Relaxed structures: Pnnm RuP2(101) on Fd-3m Si(100)

2 cells of RuP2(101) on 5 of Si(100), with [1-1-1] along [01-3]; the film is strained by +3.5% and +3.1% in the plane and −0.7% along its normal. The learned potential PET-MAD placed the film on the substrate, for up to three pairs of terminations. DFT then relaxed up to 6 Å on each side of the interface, with the rest of the substrate held and the rest of the film rigid, and the same atoms of each slab alone.

The interface (10 H, 72 P, 36 Ru and 85 Si atoms), relaxed in r2SCAN+rVV10:
203
Lattice="3.8403 7.6806 0 -7.6806 3.8403 0 0 0 60.48" pbc="T T F"
H -1.918 1.659 7.684
H -5.758 5.5 7.684
H -1.918 5.5 7.684
H 1.923 5.5 7.684
H -1.918 9.34 7.684
H -5.766 3.691 8.834
H -1.926 3.691 8.834
H -5.766 7.531 8.834
H -1.926 7.531 8.834
H 1.915 7.531 8.834
Si -1.92 2.223 9.057
Si -5.761 6.063 9.057
Si -1.92 6.063 9.057
Si 1.92 6.063 9.057
Si -1.92 9.904 9.057
Si -0.001 1.895 10.348
Si -3.842 5.736 10.348
Si -0.001 5.736 10.348
Si -3.842 9.576 10.348
Si -0.001 9.576 10.348
Si -3.84 3.818 11.705
Si 0 3.818 11.705
Si -3.84 7.658 11.705
Si 0 7.658 11.705
Si -3.84 11.498 11.705
Si -5.761 3.842 13.061
Si -1.921 3.842 13.061
Si 1.92 3.842 13.061
Si -1.921 7.683 13.061
Si 1.92 7.683 13.061
Si -1.92 1.92 14.416
Si -5.76 5.76 14.416
Si -1.92 5.76 14.416
Si 1.92 5.76 14.416
Si -1.92 9.601 14.416
Si -3.84 1.92 15.773
Si 0 1.92 15.773
Si -3.84 5.76 15.773
Si 0 5.76 15.773
Si -3.84 9.601 15.773
Si 0 0 17.131
Si -3.84 3.84 17.131
Si 0 3.84 17.131
Si -3.84 7.681 17.131
Si 0 7.681 17.131
Si -5.76 3.84 18.489
Si -1.92 3.84 18.489
Si 1.92 3.84 18.489
Si -1.92 7.681 18.489
Si 1.92 7.681 18.489
Si -1.92 1.92 19.846
Si -5.76 5.76 19.846
Si -1.92 5.76 19.846
Si 1.92 5.76 19.846
Si -1.92 9.601 19.846
Si -3.84 1.92 21.204
Si 0 1.92 21.204
Si -3.84 5.76 21.204
Si 0 5.76 21.204
Si -3.84 9.601 21.204
Si 0 0 22.562
Si -3.84 3.84 22.562
Si 0 3.84 22.562
Si -3.84 7.681 22.562
Si 0 7.681 22.562
Si -5.76 3.84 23.92
Si -1.92 3.84 23.92
Si 1.92 3.84 23.92
Si -1.92 7.681 23.92
Si 1.92 7.681 23.92
Si -1.92 1.92 25.278
Si -5.76 5.76 25.278
Si -1.92 5.76 25.278
Si 1.92 5.76 25.278
Si -1.92 9.601 25.278
Si 0.003 1.943 26.643
Si -0.01 5.782 26.601
Si -3.827 9.572 26.615
Si -3.823 1.982 26.671
Si -3.863 5.698 26.66
Si -7.603 3.822 27.944
Si -3.918 7.635 27.945
Si 0.038 7.7 27.931
Si -0.049 3.901 27.984
Si -3.823 3.852 28.18
Si 1.993 7.615 29.242
Si -1.941 7.677 29.15
Si 1.853 3.941 29.341
Si -5.79 3.797 29.532
Si -1.858 3.953 29.536
Si -1.22 1.826 30.441
Si -6.541 5.873 30.478
Si -2.373 9.428 30.556
Si -1.649 6 30.718
Si 1.972 5.82 30.801
P -3.55 6.362 32.099
P -1.097 8.815 32.237
P 2.119 8.342 32.379
P 0.68 2.996 32.46
Ru 0.215 6.777 32.512
Ru -3.648 8.863 32.537
Ru -5.529 4.942 32.644
Ru -1.7 2.985 32.757
P -4.065 3.059 32.959
P 1.665 4.926 32.995
P -3.579 11.191 32.975
P -1.74 5.366 33.053
P -2.63 8.339 34.632
P -5.03 5.905 34.685
P 0.719 7.816 34.675
P -0.72 2.549 34.762
Ru -3.134 2.559 35.111
Ru -6.935 4.458 35.111
Ru -1.176 6.399 35.09
Ru -5.027 8.327 35.096
P 0.236 4.498 35.524
P -3.122 4.925 35.51
P 2.663 6.857 35.488
P -1.668 10.25 35.477
P -2.102 2.084 37.185
P -6.413 5.457 37.176
P -0.653 7.377 37.176
P -4.022 7.845 37.185
Ru 1.252 4.005 37.585
Ru -2.587 5.928 37.582
Ru 3.173 7.848 37.582
Ru -0.668 9.766 37.585
P -1.145 4.015 37.978
P -4.517 4.48 37.988
P 1.243 6.4 37.988
P -3.065 9.775 37.978
P -0.13 1.15 39.673
P -2.051 6.911 39.673
P -5.42 7.379 39.681
P 0.341 9.299 39.681
Ru -0.145 3.54 40.081
Ru -3.984 5.462 40.078
Ru 1.776 7.382 40.078
Ru -2.066 9.3 40.081
P -2.542 3.549 40.474
P -5.914 4.014 40.484
P -0.154 5.934 40.484
P -4.462 9.31 40.474
P 0.863 3.073 42.177
P -3.448 6.445 42.168
P 2.313 8.365 42.168
P -1.057 8.833 42.177
Ru -1.543 3.074 42.577
Ru -5.382 4.996 42.574
Ru 0.379 6.916 42.574
Ru -3.463 8.834 42.577
P -3.939 3.083 42.97
P 1.821 5.003 42.97
P -1.551 5.468 42.98
P -3.472 11.229 42.98
P -0.534 2.607 44.673
P -4.845 5.979 44.664
P 0.915 7.899 44.664
P -2.454 8.367 44.673
Ru -2.94 2.608 45.073
Ru -6.779 4.53 45.07
Ru -1.019 6.45 45.07
Ru -4.86 8.368 45.073
P 0.424 4.538 45.466
P -2.949 5.002 45.476
P 2.812 6.923 45.476
P -1.497 10.298 45.466
P -1.932 2.141 47.169
P -6.243 5.513 47.16
P -0.482 7.434 47.16
P -3.852 7.902 47.169
Ru 1.423 4.062 47.569
Ru -2.416 5.985 47.566
Ru 3.344 7.905 47.566
Ru -0.497 9.823 47.569
P -0.974 4.072 47.962
P -4.346 4.537 47.972
P 1.414 6.457 47.972
P -2.894 9.832 47.962
P 0.002 1.216 49.658
P -1.918 6.977 49.658
P -5.261 7.409 49.659
P 0.499 9.329 49.659
Ru 0.025 3.581 50.034
Ru -3.827 5.532 50.033
Ru 1.934 7.452 50.033
Ru -1.896 9.342 50.034
P -2.391 3.587 50.443
P -5.759 4.077 50.445
P 0.002 5.997 50.445
P -4.311 9.348 50.443
P -1.415 0.724 52.303
P 0.985 3.117 52.304
P -3.335 6.484 52.303
P -0.935 8.877 52.304
Ru -1.442 3.199 52.435
Ru -5.229 4.959 52.437
Ru 0.531 6.879 52.437
Ru -3.362 8.959 52.435
P -3.775 3.188 52.772
P -7.107 3.569 52.775
P 1.985 5.108 52.772
P -1.346 5.49 52.775

The strained slab of Pnnm RuP2(101) alone (72 P and 36 Ru atoms), relaxed in r2SCAN+rVV10:
108
Lattice="3.8403 7.6806 0 -7.6806 3.8403 0 0 0 33.6" pbc="T T F"
P 0.739 3.046 6.612
P -3.615 6.51 6.612
P 2.145 8.43 6.612
P -1.181 8.807 6.612
Ru -1.605 3.028 6.917
Ru -5.502 5.118 6.916
Ru 0.259 7.038 6.916
Ru -3.525 8.788 6.917
P -4.032 3.132 7.092
P 1.729 5.052 7.092
P -1.621 5.499 7.092
P -3.541 11.259 7.092
P -0.713 2.605 8.949
P -5.04 5.991 8.947
P 0.72 7.911 8.947
P -2.633 8.366 8.949
Ru -3.152 2.621 9.32
Ru -6.982 4.514 9.319
Ru -1.221 6.435 9.319
Ru -5.072 8.382 9.32
P 0.227 4.55 9.716
P -3.123 4.998 9.719
P 2.637 6.919 9.719
P -1.693 10.311 9.716
P -2.128 2.143 11.41
P -6.439 5.515 11.402
P -0.679 7.436 11.402
P -4.048 7.904 11.41
Ru 1.226 4.064 11.81
Ru -2.613 5.987 11.807
Ru 3.148 7.907 11.807
Ru -0.694 9.825 11.81
P -1.17 4.074 12.204
P -4.543 4.538 12.214
P 1.217 6.459 12.214
P -3.091 9.834 12.204
P -0.156 1.209 13.898
P -2.076 6.97 13.898
P -5.446 7.438 13.906
P 0.315 9.358 13.906
Ru -0.171 3.599 14.306
Ru -4.01 5.521 14.303
Ru 1.75 7.441 14.303
Ru -2.091 9.359 14.306
P -2.568 3.608 14.7
P -5.94 4.073 14.71
P -0.18 5.993 14.71
P -4.488 9.368 14.7
P 0.838 3.132 16.402
P -3.474 6.504 16.394
P 2.287 8.424 16.394
P -1.083 8.892 16.402
Ru -1.569 3.133 16.802
Ru -5.408 5.055 16.799
Ru 0.353 6.975 16.799
Ru -3.489 8.893 16.802
P -3.965 3.142 17.195
P 1.795 5.062 17.195
P -1.577 5.527 17.206
P -3.498 11.287 17.206
P -0.56 2.666 18.898
P -4.871 6.038 18.89
P 0.889 7.958 18.89
P -2.48 8.426 18.898
Ru -2.966 2.667 19.298
Ru -6.805 4.589 19.295
Ru -1.045 6.509 19.295
Ru -4.886 8.427 19.298
P 0.398 4.597 19.691
P -2.975 5.061 19.701
P 2.786 6.981 19.701
P -1.522 10.357 19.691
P -1.957 2.2 21.394
P -6.269 5.572 21.386
P -0.508 7.492 21.386
P -3.877 7.96 21.394
Ru -0.522 0.283 21.791
Ru -4.364 2.201 21.794
Ru 1.397 4.121 21.794
Ru -2.442 6.044 21.791
P -1 4.131 22.187
P -4.372 4.595 22.197
P 1.388 6.516 22.197
P -2.92 9.891 22.187
P -0.023 1.275 23.883
P -3.367 1.707 23.884
P -1.944 7.036 23.883
P -5.287 7.468 23.884
Ru -0.001 3.64 24.259
Ru -3.853 5.591 24.258
Ru 1.908 7.511 24.258
Ru -1.921 9.401 24.259
P -2.417 3.646 24.668
P -5.785 4.136 24.67
P -0.024 6.056 24.67
P -4.337 9.407 24.668
P -1.441 0.783 26.528
P 0.96 3.176 26.529
P -3.361 6.543 26.528
P -0.961 8.936 26.529
Ru -1.468 3.258 26.66
Ru -5.255 5.018 26.662
Ru 0.505 6.938 26.662
Ru -3.388 9.018 26.66
P -3.801 3.247 26.998
P -7.132 3.628 27
P 1.959 5.167 26.998
P -1.372 5.548 27
